Relaxed surfaces of GaAl3O6 (R-3c)

Miller indices refer to the conventional cell with roughly a = 9.6 Å, c = 13.1 Å. A slab's termination, or an adsorbate's site, needn't be the most stable one. Unless it was free, the lattice is the bulk crystal's, which may come from another functional.

A (0001) slab with OH added as an adsorbate (24 Al, 8 Ga, 1 H and 49 O atoms, net moment 1 μB), relaxed in r2SCAN with the first 40 atoms held:
82
Lattice="9.635 0 0 -4.8175 8.3441 0 0 0 22.1942" pbc="T T F"
Ga 0 0 6.381
Al 4.82 0.014 6.472
O -0.731 4.076 6.543
Al 2.419 4.163 6.472
Al 7.213 4.168 6.472
O 1.653 5.673 6.543
O -0.922 6.939 6.543
O -0.832 1.53 6.588
O 3.977 1.478 6.56
O 1.531 2.724 6.589
O 6.367 2.705 6.56
O 4.109 4.161 6.56
O -3.224 5.657 6.589
O 3.909 6.859 6.588
O -3.077 8.3 6.588
O 1.693 8.308 6.589
Al 2.409 1.394 7.448
Al 7.223 1.39 7.448
Ga 0 5.563 7.391
Al 4.82 5.561 7.448
Al 0.004 2.782 7.73
Al -2.411 6.95 7.73
Al 2.406 6.957 7.73
Ga 4.817 2.781 7.766
O 3.168 0.101 8.729
O 7.935 0.103 8.725
O 0.939 1.421 8.725
O 7.963 2.693 8.729
O 0.79 4.226 8.729
O -1.553 5.546 8.729
O 3.321 5.55 8.729
O 5.578 6.821 8.725
O 0.762 6.916 8.729
O 5.747 1.353 8.764
O 3.116 2.69 8.764
O 5.59 4.301 8.764
Ga 0 0 9.607
Al 4.806 0 9.644
Al -2.403 4.162 9.644
Al 2.415 4.181 9.644
Al 2.397 1.391 10.049
Al 7.245 1.396 10.071
Ga 0.006 5.542 10.097
Al 4.83 5.564 10.051
O 4.047 1.24 10.925
O -0.755 1.316 10.932
O 6.521 2.888 10.892
O 3.891 4.202 10.922
O 1.567 0.005 10.978
O 6.307 0.011 10.968
O 1.68 2.858 10.972
O -0.932 4.125 10.971
O 1.706 5.454 10.982
O 6.464 5.451 10.97
O 4.05 6.981 10.972
O -0.762 7.068 10.966
Ga 4.838 2.775 11.856
Al -0.018 2.743 11.977
Al -2.419 6.926 11.966
Al 2.435 6.939 12.027
Al 2.423 4.143 12.25
Al -0.016 8.275 12.232
Al 7.239 4.104 12.254
Ga 4.792 8.336 12.312
O 5.673 1.342 12.969
O -1.532 2.769 13.075
O 3.315 2.804 13.112
O 0.848 3.997 13.118
O 5.663 4.035 13.134
O -1.739 5.569 13.105
O 3.144 5.561 13.119
O -3.894 6.949 13.149
O 0.905 7.01 13.111
O -1.57 8.226 13.122
Al 2.425 1.363 13.201
O 0.738 1.461 13.16
Al 4.838 5.516 13.231
O 3.157 8.237 13.155
Ga 0.001 5.517 13.333
Al 7.291 1.379 13.755
O 6.917 1.422 15.446
H 6.725 2.265 15.859

A (0001) slab with OH added as an adsorbate (24 Al, 8 Ga, 1 H and 49 O atoms, net moment 1 μB), relaxed in r2SCAN with the first 40 atoms held:
82
Lattice="9.635 0 0 -4.8175 8.3441 0 0 0 22.1942" pbc="T T F"
Ga 0 0 6.381
Al 4.82 0.014 6.472
O -0.731 4.076 6.543
Al 2.419 4.163 6.472
Al 7.213 4.168 6.472
O 1.653 5.673 6.543
O -0.922 6.939 6.543
O -0.832 1.53 6.588
O 3.977 1.478 6.56
O 1.531 2.724 6.589
O 6.367 2.705 6.56
O 4.109 4.161 6.56
O -3.224 5.657 6.589
O 3.909 6.859 6.588
O -3.077 8.3 6.588
O 1.693 8.308 6.589
Al 2.409 1.394 7.448
Al 7.223 1.39 7.448
Ga 0 5.563 7.391
Al 4.82 5.561 7.448
Al 0.004 2.782 7.73
Al -2.411 6.95 7.73
Al 2.406 6.957 7.73
Ga 4.817 2.781 7.766
O 3.168 0.101 8.729
O 7.935 0.103 8.725
O 0.939 1.421 8.725
O 7.963 2.693 8.729
O 0.79 4.226 8.729
O -1.553 5.546 8.729
O 3.321 5.55 8.729
O 5.578 6.821 8.725
O 0.762 6.916 8.729
O 5.747 1.353 8.764
O 3.116 2.69 8.764
O 5.59 4.301 8.764
Ga 0 0 9.607
Al 4.806 0 9.644
Al -2.403 4.162 9.644
Al 2.415 4.181 9.644
Al 2.415 1.402 10.048
Al 7.217 1.381 10.052
Ga -0.021 5.581 10.11
Al 4.841 5.574 10.059
O 4.05 1.28 10.941
O 6.529 2.876 10.931
O -0.944 4.134 10.924
O 3.897 4.218 10.931
O -0.759 7.119 10.942
O 1.559 0.031 10.979
O 6.325 0.016 10.972
O 8.855 1.338 10.951
O 1.689 2.883 10.951
O -3.16 5.474 10.968
O 1.698 5.455 10.988
O 4.055 6.998 10.98
Al -0.011 2.798 11.882
Ga 4.851 2.787 11.933
Al -2.367 6.96 11.981
Al 2.403 6.969 12.026
Al 2.48 4.197 12.23
Ga 0.017 0.029 12.307
Al -2.362 4.21 12.256
Al 0.021 8.329 12.256
O 0.794 4.194 12.933
O 5.541 1.411 13.139
O 0.754 1.569 13.125
O -1.494 2.858 13.085
O 5.688 4.102 13.134
O -1.666 5.633 13.06
O 3.162 5.612 13.12
O 0.9 7.021 13.092
O -1.574 8.269 13.113
Al 2.446 1.414 13.207
O 3.272 2.89 13.154
Al 4.858 5.574 13.246
O -3.872 7.006 13.166
O 3.186 8.268 13.171
Al 7.231 1.435 13.253
Ga -0.044 5.669 13.855
O 0.057 5.32 15.609
H 0.89 5.619 15.982

A (0001) slab (24 Al, 8 Ga and 48 O atoms), relaxed in r2SCAN with the first 40 atoms held:
80
Lattice="9.635 0 0 -4.8175 8.3441 0 0 0 22.1942" pbc="T T F"
Ga 0 0 6.381
Al 4.82 0.014 6.472
O -0.731 4.076 6.543
Al 2.419 4.163 6.472
Al 7.213 4.168 6.472
O 1.653 5.673 6.543
O -0.922 6.939 6.543
O -0.832 1.53 6.588
O 3.977 1.478 6.56
O 1.531 2.724 6.589
O 6.367 2.705 6.56
O 4.109 4.161 6.56
O -3.224 5.657 6.589
O 3.909 6.859 6.588
O -3.077 8.3 6.588
O 1.693 8.308 6.589
Al 2.409 1.394 7.448
Al 7.223 1.39 7.448
Ga 0 5.563 7.391
Al 4.82 5.561 7.448
Al 0.004 2.782 7.73
Al -2.411 6.95 7.73
Al 2.406 6.957 7.73
Ga 4.817 2.781 7.766
O 3.168 0.101 8.729
O 7.935 0.103 8.725
O 0.939 1.421 8.725
O 7.963 2.693 8.729
O 0.79 4.226 8.729
O -1.553 5.546 8.729
O 3.321 5.55 8.729
O 5.578 6.821 8.725
O 0.762 6.916 8.729
O 5.747 1.353 8.764
O 3.116 2.69 8.764
O 5.59 4.301 8.764
Ga 0 0 9.607
Al 4.806 0 9.644
Al -2.403 4.162 9.644
Al 2.415 4.181 9.644
Al 2.403 1.401 10.051
Al 7.22 1.381 10.05
Ga 0 5.564 10.088
Al 4.828 5.562 10.051
O 4.045 1.262 10.93
O 6.519 2.871 10.933
O 3.887 4.21 10.93
O 1.551 0.017 10.965
O 6.315 0.014 10.966
O 8.843 1.337 10.968
O 1.671 2.871 10.966
O -0.939 4.144 10.968
O 1.7 5.461 10.969
O 6.467 5.462 10.966
O 4.056 6.993 10.964
O -0.761 7.087 10.969
Ga 4.816 2.782 11.93
Al -0.004 2.783 11.966
Al -2.408 6.959 11.965
Al 2.411 6.95 11.965
Al 4.813 0.003 12.248
Al -2.41 4.172 12.247
Al 2.412 4.174 12.247
Ga 0 0.001 12.304
O 5.525 1.403 13.134
O -1.53 2.843 13.103
O 3.267 2.86 13.137
O 0.832 4.035 13.107
O 5.657 4.087 13.136
O -1.741 5.61 13.108
O 3.124 5.6 13.106
O 0.908 7.049 13.107
O 3.164 8.234 13.149
O -1.595 8.252 13.106
Al 2.422 1.397 13.228
Al 7.216 1.403 13.207
O 0.731 1.488 13.152
Al 4.814 5.55 13.228
O -3.896 6.969 13.153
Ga 0 5.564 13.317

A (0001) slab (24 Al, 8 Ga and 48 O atoms), relaxed in HSE06+D4 with the first 40 atoms held:
80
Lattice="9.635 0 0 -4.8175 8.3441 0 0 0 22.1942" pbc="T T F"
Ga 0 0 6.381
Al 4.82 0.014 6.472
O -0.731 4.076 6.543
Al 2.419 4.163 6.472
Al 7.213 4.168 6.472
O 1.653 5.673 6.543
O -0.922 6.939 6.543
O -0.832 1.53 6.588
O 3.977 1.478 6.56
O 1.531 2.724 6.589
O 6.367 2.705 6.56
O 4.109 4.161 6.56
O -3.224 5.657 6.589
O 3.909 6.859 6.588
O -3.077 8.3 6.588
O 1.693 8.308 6.589
Al 2.409 1.394 7.448
Al 7.223 1.39 7.448
Ga 0 5.563 7.391
Al 4.82 5.561 7.448
Al 0.004 2.782 7.73
Al -2.411 6.95 7.73
Al 2.406 6.957 7.73
Ga 4.817 2.781 7.766
O 3.168 0.101 8.729
O 7.935 0.103 8.725
O 0.939 1.421 8.725
O 7.963 2.693 8.729
O 0.79 4.226 8.729
O -1.553 5.546 8.729
O 3.321 5.55 8.729
O 5.578 6.821 8.725
O 0.762 6.916 8.729
O 5.747 1.353 8.764
O 3.116 2.69 8.764
O 5.59 4.301 8.764
Ga 0 0 9.607
Al 4.806 0 9.644
Al -2.403 4.162 9.644
Al 2.415 4.181 9.644
Al 2.405 1.4 10.029
Al 7.22 1.382 10.029
Al 4.828 5.562 10.029
Ga 0 5.563 10.069
O 1.554 0.023 10.947
O 6.314 0.017 10.946
O 4.04 1.261 10.912
O 8.838 1.334 10.947
O 1.675 2.867 10.946
O 6.522 2.868 10.912
O -0.94 4.145 10.948
O 3.89 4.214 10.912
O 1.698 5.458 10.948
O 6.463 5.46 10.946
O 4.06 6.987 10.947
O -0.758 7.086 10.948
Al -0.005 2.783 11.935
Ga 4.817 2.781 11.898
Al 2.41 6.948 11.935
Al -2.405 6.957 11.935
Al 4.815 0 12.224
Al -2.407 4.17 12.224
Al 2.41 4.174 12.224
Ga 0 0 12.288
Al 2.423 1.396 13.131
O 5.527 1.403 13.094
Al 7.215 1.4 13.131
O 0.732 1.491 13.109
O -1.529 2.838 13.068
O 3.269 2.857 13.094
O 0.828 4.035 13.069
O 5.657 4.085 13.094
Al 4.815 5.548 13.131
O -1.738 5.609 13.069
O 3.124 5.601 13.068
O -3.892 6.964 13.109
O 0.909 7.044 13.069
O -1.595 8.249 13.068
O 3.16 8.233 13.109
Ga 0 5.563 13.269

A (0001) slab with OH added as an adsorbate (24 Al, 8 Ga, 1 H and 49 O atoms, net moment 1 μB), relaxed in HSE06+D4 with the first 40 atoms held:
82
Lattice="9.635 0 0 -4.8175 8.3441 0 0 0 22.1942" pbc="T T F"
Ga 0 0 6.381
Al 4.82 0.014 6.472
O -0.731 4.076 6.543
Al 2.419 4.163 6.472
Al 7.213 4.168 6.472
O 1.653 5.673 6.543
O -0.922 6.939 6.543
O -0.832 1.53 6.588
O 3.977 1.478 6.56
O 1.531 2.724 6.589
O 6.367 2.705 6.56
O 4.109 4.161 6.56
O -3.224 5.657 6.589
O 3.909 6.859 6.588
O -3.077 8.3 6.588
O 1.693 8.308 6.589
Al 2.409 1.394 7.448
Al 7.223 1.39 7.448
Ga 0 5.563 7.391
Al 4.82 5.561 7.448
Al 0.004 2.782 7.73
Al -2.411 6.95 7.73
Al 2.406 6.957 7.73
Ga 4.817 2.781 7.766
O 3.168 0.101 8.729
O 7.935 0.103 8.725
O 0.939 1.421 8.725
O 7.963 2.693 8.729
O 0.79 4.226 8.729
O -1.553 5.546 8.729
O 3.321 5.55 8.729
O 5.578 6.821 8.725
O 0.762 6.916 8.729
O 5.747 1.353 8.764
O 3.116 2.69 8.764
O 5.59 4.301 8.764
Ga 0 0 9.607
Al 4.806 0 9.644
Al -2.403 4.162 9.644
Al 2.415 4.181 9.644
Al 2.397 1.388 10.02
Al 4.829 5.568 10.028
Al 7.247 1.393 10.059
Ga 0.008 5.539 10.077
O 4.039 1.239 10.912
O -0.754 1.31 10.908
O 6.519 2.883 10.871
O -0.934 4.124 10.95
O 3.889 4.212 10.895
O -0.761 7.062 10.94
O 1.578 0.014 10.968
O 6.297 0.028 10.974
O 1.686 2.849 10.954
O 1.704 5.448 10.961
O 6.458 5.448 10.951
O 4.053 6.979 10.953
Ga 4.83 2.788 11.795
Al -0.021 2.738 11.947
Al -2.419 6.916 11.939
Al 2.434 6.936 11.999
Al 2.422 4.141 12.23
Al 7.242 4.093 12.233
Al -0.021 8.245 12.201
Ga 4.79 8.329 12.295
O 5.702 1.324 12.917
O -1.526 2.765 13.041
Al 2.424 1.354 13.051
O 0.738 1.459 13.114
O 3.326 2.791 13.053
O 0.849 3.99 13.083
O 5.658 4.021 13.088
O -1.739 5.561 13.069
O 3.148 5.557 13.082
O -3.892 6.939 13.106
O 0.903 6.993 13.077
O -1.567 8.217 13.083
O 3.154 8.231 13.117
Al 4.842 5.506 13.154
Ga -0.002 5.503 13.298
Al 7.338 1.375 13.756
O 6.948 1.402 15.416
H 6.831 2.223 15.886
